Relaxed structures: I4/mmm VNi3(112) on F-43m BP(110)

2 cells of VNi3(112) on 3 of BP(110), with [11-1] along [001]; the film is strained by +4.7% and −2.5% in the plane and −0.5% along its normal. The learned potential PET-MAD placed the film on the substrate, for up to three pairs of terminations. DFT then relaxed up to 6 Å on each side of the interface, with the rest of the substrate held and the rest of the film rigid, and the same atoms of each slab alone.

The interface (42 B, 36 Ni, 42 P and 12 V atoms), relaxed in r2SCAN+rVV10:
132
Lattice="0 4.527 0 -9.6031 0 0 0 0 46.08" pbc="T T F"
P -6.402 1.087 6.646
P -3.201 1.087 6.646
P 0.001 1.087 6.646
B -8.002 2.029 7.116
B -4.801 2.029 7.116
B -1.599 2.029 7.116
B -6.402 0.004 8.364
B -3.201 0.004 8.364
B 0 0.004 8.364
P -8.002 3.427 8.387
P -4.801 3.427 8.387
P -1.6 3.427 8.387
P -6.401 1.128 9.984
P -3.2 1.128 9.984
P 0.001 1.128 9.984
B -8.002 2.262 9.997
B -4.801 2.262 9.997
B -1.599 2.262 9.997
B -6.402 0 11.591
B -3.201 0 11.591
B 0 0 11.591
P -8.003 3.395 11.591
P -4.802 3.395 11.591
P -1.601 3.395 11.591
P -6.402 1.132 13.191
P -3.201 1.132 13.191
P 0 1.132 13.191
B -8.003 2.264 13.191
B -4.802 2.264 13.191
B -1.601 2.264 13.191
B -6.402 0 14.792
B -3.201 0 14.792
B 0 0 14.792
P -8.003 3.395 14.792
P -4.802 3.395 14.792
P -1.601 3.395 14.792
P -6.402 1.132 16.392
P -3.201 1.132 16.392
P 0 1.132 16.392
B -8.003 2.264 16.392
B -4.802 2.264 16.392
B -1.601 2.264 16.392
B -6.402 0 17.993
B -3.201 0 17.993
B 0 0 17.993
P -8.003 3.395 17.993
P -4.802 3.395 17.993
P -1.601 3.395 17.993
P -6.402 1.132 19.593
P -3.201 1.132 19.593
P 0 1.132 19.593
B -8.003 2.264 19.593
B -4.802 2.264 19.593
B -1.601 2.264 19.593
B -6.402 0 21.194
B -3.201 0 21.194
B 0 0 21.194
P -8.003 3.395 21.194
P -4.802 3.395 21.194
P -1.601 3.395 21.194
P -6.404 1.135 22.799
P -3.2 1.135 22.799
P 0 1.134 22.789
B -8.004 2.267 22.8
B -4.802 2.265 22.787
B -1.6 2.267 22.801
B -6.405 0.005 24.401
B -3.199 0.005 24.401
B 0 0.013 24.386
P -8 3.404 24.411
P -4.802 3.403 24.38
P -1.604 3.404 24.411
B -4.802 2.226 25.921
P -6.398 1.119 26.024
P -3.207 1.119 26.024
P -0.001 1.169 25.973
B -7.992 2.265 26.015
B -1.614 2.265 26.015
B -0.001 0.044 27.459
P -4.803 3.241 27.567
B -6.351 4.515 27.619
B -3.256 4.515 27.619
P -8.004 3.41 27.663
P -1.602 3.41 27.663
Ni -5.994 2.185 29.3
Ni -3.614 2.185 29.3
V -4.804 0.084 29.482
Ni -8.391 2.176 29.463
Ni -1.217 2.176 29.463
V -0.003 4.39 29.489
Ni -7.192 4.51 29.5
Ni -2.416 4.51 29.5
Ni -4.804 3.039 31.341
V -7.2 3.055 31.444
V -2.409 3.055 31.444
Ni -8.412 0.757 31.465
Ni -6.009 0.819 31.457
Ni -3.599 0.819 31.457
Ni -1.197 0.757 31.465
Ni -0.003 2.962 31.505
Ni -6.003 3.881 33.436
Ni -3.607 3.881 33.436
Ni -7.209 1.627 33.461
V -4.805 1.633 33.461
Ni -2.4 1.627 33.462
V -0.003 1.601 33.49
Ni -8.404 3.875 33.466
Ni -1.206 3.875 33.466
V -7.207 0.209 35.444
V -2.405 0.209 35.444
Ni -4.804 0.193 35.466
Ni -0.003 0.193 35.466
Ni -8.407 2.464 35.466
Ni -6.004 2.464 35.466
Ni -3.606 2.464 35.466
Ni -1.202 2.464 35.466
Ni -8.401 1.038 37.459
Ni -6.011 1.037 37.458
Ni -3.6 1.038 37.459
Ni -1.21 1.037 37.458
Ni -7.206 3.301 37.47
V -4.805 3.272 37.511
Ni -2.405 3.301 37.47
V -0.004 3.272 37.511
V -7.206 1.876 39.376
V -2.405 1.876 39.376
Ni -8.425 4.112 39.435
Ni -5.987 4.111 39.434
Ni -3.623 4.112 39.435
Ni -1.185 4.111 39.434
Ni -4.805 1.867 39.473
Ni -0.003 1.867 39.473

The strained slab of I4/mmm VNi3(112) alone (36 Ni and 12 V atoms), relaxed in r2SCAN+rVV10:
48
Lattice="0 4.527 0 -9.6031 0 0 0 0 23.04" pbc="T T F"
Ni -8.377 2.269 6.544
Ni -6.041 2.27 6.544
Ni -3.575 2.269 6.544
Ni -1.239 2.27 6.544
Ni -7.209 4.493 6.477
Ni -2.408 4.493 6.477
V -4.808 4.493 6.62
V -0.007 4.493 6.62
V -7.209 3.112 8.44
V -2.407 3.112 8.44
Ni -8.408 0.804 8.518
Ni -6.01 0.804 8.518
Ni -3.606 0.804 8.518
Ni -1.209 0.804 8.518
Ni -4.808 3.061 8.505
Ni -0.007 3.062 8.505
V -4.809 1.642 10.541
V -0.007 1.642 10.541
Ni -7.209 1.669 10.512
Ni -2.408 1.669 10.512
Ni -8.407 3.916 10.515
Ni -6.012 3.916 10.515
Ni -3.606 3.916 10.515
Ni -1.21 3.916 10.515
V -7.211 0.248 12.499
Ni -4.808 0.231 12.521
V -2.409 0.248 12.499
Ni -0.007 0.231 12.521
Ni -8.411 2.503 12.521
Ni -6.008 2.503 12.521
Ni -3.61 2.503 12.521
Ni -1.206 2.503 12.521
Ni -8.405 1.077 14.514
Ni -6.015 1.076 14.513
Ni -3.604 1.077 14.514
Ni -1.214 1.076 14.513
Ni -7.21 3.34 14.525
Ni -2.409 3.34 14.525
V -4.809 3.311 14.566
V -0.008 3.311 14.566
V -7.21 1.915 16.431
V -2.409 1.915 16.431
Ni -4.809 1.905 16.528
Ni -0.007 1.905 16.528
Ni -8.429 4.151 16.49
Ni -5.991 4.15 16.489
Ni -3.628 4.151 16.49
Ni -1.189 4.15 16.489
